Relaxed structures: Hg0.3125Cd0.6875Te/Hg0.5Cd0.5Te on CdTe(001)

Each layer is strained to the substrate's lattice, and an alloy is one quasirandom cell.

A superlattice of the two layers (Cd27Hg21Te48), relaxed in r2SCAN:
96
Lattice="9.232 0 0 0 9.232 0 0 0 39.2065" pbc="T T T"
Hg 0.001 0 0.816
Hg 0.001 4.617 0.815
Cd 4.614 4.616 0.817
Hg 4.616 9.231 0.818
Te 2.308 0 2.459
Te 2.313 4.616 2.454
Te 6.919 4.62 2.45
Te 6.925 9.229 2.455
Cd 2.307 2.31 4.083
Hg 6.923 2.309 4.087
Cd 2.308 6.922 4.083
Cd 6.925 6.922 4.086
Te 0.006 2.308 5.722
Te 4.608 2.308 5.723
Te 0 6.925 5.715
Te 4.616 6.924 5.715
Cd 4.618 4.618 7.348
Cd 9.23 4.618 7.347
Cd 4.618 9.231 7.349
Cd 9.23 9.231 7.348
Te 6.925 0 8.98
Te 2.308 4.623 8.974
Te 6.924 4.616 8.98
Te 2.308 9.226 8.975
Hg 2.309 2.309 10.612
Cd 6.923 2.307 10.609
Cd 2.31 6.925 10.614
Cd 6.922 6.924 10.611
Te 4.621 2.311 12.245
Te 9.229 2.307 12.242
Te 0 6.925 12.236
Te 4.617 6.918 12.241
Hg 0.001 0 13.879
Hg 0 4.617 13.877
Cd 4.613 4.616 13.878
Hg 4.616 9.231 13.879
Te 2.308 0 15.519
Te 2.312 4.616 15.515
Te 6.919 4.62 15.511
Te 6.925 9.229 15.516
Cd 2.307 2.309 17.143
Hg 6.922 2.309 17.146
Cd 2.308 6.922 17.145
Cd 6.924 6.923 17.147
Te 0.004 2.312 18.779
Te 4.608 2.308 18.784
Te 0 6.918 18.773
Te 4.616 6.924 18.778
Cd 4.618 -0.001 20.41
Cd 4.618 4.617 20.411
Cd 9.229 4.616 20.412
Hg 9.231 9.231 20.41
Te 2.311 0.001 22.042
Te 2.308 4.615 22.036
Te 6.924 4.623 22.041
Te 6.92 9.228 22.046
Hg 2.308 2.308 23.679
Hg 6.923 2.309 23.68
Hg 2.309 6.923 23.677
Cd 6.924 6.924 23.679
Te 0 2.307 25.314
Te 4.615 2.31 25.319
Te 4.62 6.92 25.314
Te 9.23 6.925 25.309
Hg 0 0 26.949
Cd 4.616 4.616 26.949
Hg 9.231 4.617 26.947
Hg 4.617 9.231 26.951
Te 6.925 0 28.593
Te 2.311 4.621 28.582
Te 6.918 4.616 28.587
Te 2.308 9.229 28.588
Hg 2.309 2.309 30.218
Cd 6.923 2.309 30.217
Cd 2.309 6.923 30.219
Cd 6.923 6.922 30.218
Te 0 6.917 31.845
Te 4.623 2.308 31.857
Te 9.228 2.313 31.851
Te 4.616 6.924 31.851
Cd 4.617 -0.001 33.483
Cd 4.618 4.617 33.485
Cd 9.231 4.616 33.486
Hg 9.231 9.231 33.484
Te 2.311 0.001 35.114
Te 2.308 4.615 35.109
Te 6.925 4.622 35.116
Te 6.919 9.228 35.121
Hg 2.308 2.308 36.753
Hg 6.924 2.309 36.756
Hg 2.31 6.923 36.75
Cd 6.924 6.924 36.754
Te 0.001 2.308 38.388
Te 4.615 2.31 38.393
Te -0.001 6.925 38.384
Te 4.621 6.919 38.388
